Relaxed structures: I4/mcm TlInTe2(100) on P-3m1 CaCd2P2(0001)

1 cell of TlInTe2(100) on 4 of CaCd2P2(0001), with [001] along [1-100]; the film is strained by +2.5% and +0.2% in the plane and −0.8% along its normal. The learned potential PET-MAD placed the film on the substrate, for up to three pairs of terminations. DFT then relaxed up to 6 Å on each side of the interface, with the rest of the substrate held and the rest of the film rigid, and the same atoms of each slab alone.

The interface (16 Ca, 32 Cd, 12 In, 32 P, 24 Te and 12 Tl atoms), relaxed in r2SCAN+rVV10:
128
Lattice="0 7.4086 0 -8.5548 0 0 0 0 67.2" pbc="T T F"
Cd -6.419 1.237 7.173
Cd -2.141 1.237 7.173
Cd -4.28 4.941 7.173
Cd -0.003 4.941 7.173
P -4.281 2.471 7.712
P -0.004 2.471 7.712
P -6.42 6.176 7.712
P -2.143 6.176 7.712
Ca -4.277 0.002 9.496
Ca 0 0.002 9.496
Ca -6.416 3.706 9.496
Ca -2.138 3.706 9.496
P -6.416 1.235 11.154
P -2.139 1.235 11.154
P -4.277 4.939 11.154
P 0 4.939 11.154
Cd -4.277 2.47 11.991
Cd 0 2.47 11.991
Cd -6.416 6.174 11.991
Cd -2.139 6.174 11.991
Cd -6.416 1.235 13.922
Cd -2.139 1.235 13.922
Cd -4.277 4.939 13.922
Cd 0 4.939 13.922
P -4.277 2.47 14.782
P 0 2.47 14.782
P -6.416 6.174 14.782
P -2.139 6.174 14.782
Ca -4.277 0 16.462
Ca 0 0 16.462
Ca -6.416 3.704 16.462
Ca -2.139 3.704 16.462
P -6.416 1.235 18.142
P -2.139 1.235 18.142
P -4.277 4.939 18.142
P 0 4.939 18.142
Cd -4.277 2.47 19.002
Cd 0 2.47 19.002
Cd -6.416 6.174 19.002
Cd -2.139 6.174 19.002
Cd -6.416 1.235 20.933
Cd -2.139 1.235 20.933
Cd -4.277 4.939 20.933
Cd 0 4.939 20.933
P -4.277 2.47 21.793
P 0 2.47 21.793
P -6.416 6.174 21.793
P -2.139 6.174 21.793
Ca -4.277 0 23.473
Ca 0 0 23.473
Ca -6.416 3.704 23.473
Ca -2.139 3.704 23.473
P -6.416 1.235 25.153
P -2.139 1.235 25.153
P -4.277 4.939 25.153
P 0 4.939 25.153
Cd -4.277 2.47 26.012
Cd 0 2.47 26.012
Cd -6.416 6.174 26.012
Cd -2.139 6.174 26.012
Cd -6.416 1.235 27.944
Cd -2.139 1.235 27.944
Cd -4.277 4.939 27.944
Cd 0 4.939 27.944
P -4.278 2.465 28.782
P 0.001 2.466 28.786
P -6.417 6.17 28.786
P -2.139 6.17 28.782
Ca -4.265 0.007 30.481
Ca -6.401 3.694 30.474
Ca -2.152 3.712 30.481
Ca -0.016 7.398 30.474
P -6.416 1.228 32.25
P -2.133 1.249 32.174
P -4.285 4.953 32.172
P -0.002 4.932 32.252
Cd -0.002 2.457 32.808
Cd -6.415 6.161 32.808
Cd -4.247 2.479 32.898
Cd -2.171 6.183 32.898
Te -4.848 2.72 35.777
Te -1.602 6.424 35.782
In -3.243 0.854 37.155
In -3.211 4.558 37.154
Tl -7.486 0.866 37.337
Tl -7.525 4.57 37.341
Te -1.663 2.695 38.678
Te -4.792 6.399 38.676
Te -5.994 2.709 39.851
Te -0.46 6.395 39.852
In -7.507 0.849 41.386
Tl -3.231 0.852 41.404
In -7.501 4.551 41.421
Tl -3.226 4.556 41.405
Te -0.463 2.688 42.926
Te -5.988 6.424 42.922
Te -4.74 2.684 44.12
Te -1.71 6.42 44.117
Tl -7.503 0.852 45.64
Tl -7.508 4.557 45.639
In -3.229 4.553 45.621
In -3.224 0.847 45.656
Te -1.711 2.72 47.157
Te -4.74 6.392 47.161
Te -5.987 2.716 48.352
Te -0.463 6.388 48.355
In -7.507 0.849 49.856
Tl -3.231 0.852 49.874
In -7.501 4.551 49.891
Tl -3.226 4.556 49.875
Te -0.463 2.688 51.396
Te -5.988 6.424 51.392
Te -4.74 2.684 52.59
Te -1.71 6.42 52.587
In -3.224 0.847 54.126
Tl -7.503 0.852 54.11
Tl -7.508 4.557 54.109
In -3.229 4.553 54.091
Te -1.717 2.714 55.634
Te -4.738 6.398 55.635
Te -5.987 2.706 56.96
Te -0.472 6.41 56.956
Tl -3.23 0.863 58.248
Tl -3.229 4.569 58.251
In -7.514 0.856 58.514
In -7.511 4.557 58.517
Te -0.517 2.707 59.944
Te -5.958 6.414 59.945

The strained slab of I4/mcm TlInTe2(100) alone (12 In, 24 Te and 12 Tl atoms), relaxed in r2SCAN+rVV10:
48
Lattice="0 7.4086 0 -8.5548 0 0 0 0 38.4" pbc="T T F"
Te -4.781 2.714 7.073
Te -1.686 6.42 7.072
In -3.252 0.85 8.505
In -3.213 4.553 8.503
Tl -7.59 0.757 8.764
Tl -7.429 4.463 8.765
Te -1.71 2.69 10.087
Te -4.748 6.394 10.091
Te -5.969 2.708 11.335
Te -0.483 6.394 11.338
In -7.505 0.848 12.831
Tl -3.229 0.851 12.849
Tl -3.224 4.555 12.849
In -7.499 4.55 12.865
Te -0.461 2.686 14.37
Te -5.986 6.423 14.366
Te -4.738 2.683 15.564
Te -1.708 6.419 15.561
In -3.222 0.846 17.1
Tl -7.501 0.851 17.084
Tl -7.507 4.556 17.084
In -3.228 4.552 17.066
Te -1.709 2.719 18.601
Te -4.738 6.391 18.605
Te -5.985 2.715 19.796
Te -0.461 6.387 19.799
In -7.505 0.848 21.301
Tl -3.229 0.851 21.319
In -7.499 4.55 21.335
Tl -3.224 4.555 21.319
Te -0.461 2.686 22.84
Te -5.986 6.423 22.836
Te -4.738 2.683 24.034
Te -1.708 6.419 24.031
In -3.228 4.552 25.536
In -3.222 0.846 25.57
Tl -7.501 0.851 25.554
Tl -7.507 4.556 25.554
Te -1.715 2.713 27.078
Te -4.737 6.396 27.079
Te -5.985 2.705 28.405
Te -0.47 6.409 28.401
Tl -3.228 0.862 29.692
Tl -3.228 4.568 29.695
In -7.513 0.855 29.958
In -7.51 4.556 29.961
Te -0.515 2.706 31.388
Te -5.956 6.412 31.389
